Relaxed surfaces of Mg3Si2 (P4/mbm)

Miller indices refer to the conventional cell with roughly a = 6.9 Å, c = 4.0 Å. A slab's termination, or an adsorbate's site, needn't be the most stable one. Unless it was free, the lattice is the bulk crystal's, which may come from another functional.

A (201) slab (18 Mg and 12 Si atoms), relaxed in RPBE:
30
Lattice="6.9756 0 0 0 10.7055 0 0 0 20.8787" pbc="T T F"
Si 4.416 3.703 7.137
Si 6.048 9.056 7.137
Mg 4.846 0.849 7.528
Mg 5.618 6.202 7.528
Mg 0.025 3.231 7.912
Mg 3.463 8.584 7.912
Mg 1.131 0.081 8.169
Mg 2.357 5.434 8.169
Si 2.649 2.531 8.287
Si 0.839 7.884 8.287
Si 6.175 1.448 9.842
Si 4.288 6.8 9.842
Mg 4.734 3.855 10.026
Mg 5.729 9.208 10.026
Mg 3.488 0.808 10.439
Mg 0 6.16 10.439
Mg 1.247 3.113 10.852
Mg 2.241 8.465 10.852
Si 0.8 0.167 11.036
Si 2.687 5.52 11.036
Si 6.137 4.436 12.591
Si 4.327 9.789 12.591
Mg 5.845 1.534 12.71
Mg 4.618 6.887 12.71
Mg 3.513 3.737 12.967
Mg 6.951 9.09 12.967
Mg 2.13 0.766 13.35
Mg 1.358 6.118 13.35
Si 0.928 3.265 13.742
Si 2.56 8.618 13.742

A (201) slab with H added as an adsorbate (1 H, 18 Mg and 12 Si atoms), relaxed in RPBE with the first 16 atoms held:
31
Lattice="6.9756 0 0 0 10.7055 0 0 0 20.8787" pbc="T T F"
Si 4.416 3.703 5.887
Si 6.048 9.056 5.887
Mg 4.846 0.849 6.278
Mg 5.618 6.202 6.278
Mg 0.025 3.231 6.662
Mg 3.463 8.584 6.662
Mg 1.131 0.081 6.919
Mg 2.357 5.434 6.919
Si 2.649 2.531 7.037
Si 0.839 7.884 7.037
Si 6.175 1.448 8.592
Si 4.288 6.8 8.592
Mg 4.734 3.855 8.776
Mg 5.729 9.208 8.776
Mg 3.488 0.808 9.189
Mg 0 6.16 9.189
Mg 1.276 3.143 9.589
Mg 2.223 8.489 9.603
Si 0.813 0.219 9.796
Si 2.667 5.586 9.843
Si 6.133 4.374 11.245
Si 4.342 9.852 11.266
Mg 5.853 1.559 11.476
Mg 4.717 6.914 11.569
Mg 3.496 3.813 11.74
Mg 6.953 9.159 11.838
Mg 2.17 0.815 12.098
Mg 1.207 6.219 12.169
Si 2.618 8.671 12.411
Si 0.906 3.307 12.526
H 6.498 7.383 12.543

A (201) slab with H added as an adsorbate (1 H, 18 Mg and 12 Si atoms), relaxed in RPBE with the first 16 atoms held:
31
Lattice="6.9756 0 0 0 10.7055 0 0 0 20.8787" pbc="T T F"
Si 4.416 3.703 5.887
Si 6.048 9.056 5.887
Mg 4.846 0.849 6.278
Mg 5.618 6.202 6.278
Mg 0.025 3.231 6.662
Mg 3.463 8.584 6.662
Mg 1.131 0.081 6.919
Mg 2.357 5.434 6.919
Si 2.649 2.531 7.037
Si 0.839 7.884 7.037
Si 6.175 1.448 8.592
Si 4.288 6.8 8.592
Mg 4.734 3.855 8.776
Mg 5.729 9.208 8.776
Mg 3.488 0.808 9.189
Mg 0 6.16 9.189
Mg 2.231 8.488 9.508
Mg 1.246 3.126 9.602
Si 0.814 0.153 9.798
Si 2.656 5.574 9.797
Si 6.103 4.462 11.33
Mg 4.609 6.944 11.447
Si 4.293 9.836 11.401
Mg 5.815 1.564 11.459
Mg 3.487 3.8 11.73
Mg 6.93 9.156 11.797
Mg 2.123 0.841 12.092
Mg 1.321 6.177 12.102
Si 0.893 3.301 12.478
Si 2.537 8.704 12.707
H 2.916 8.74 14.178
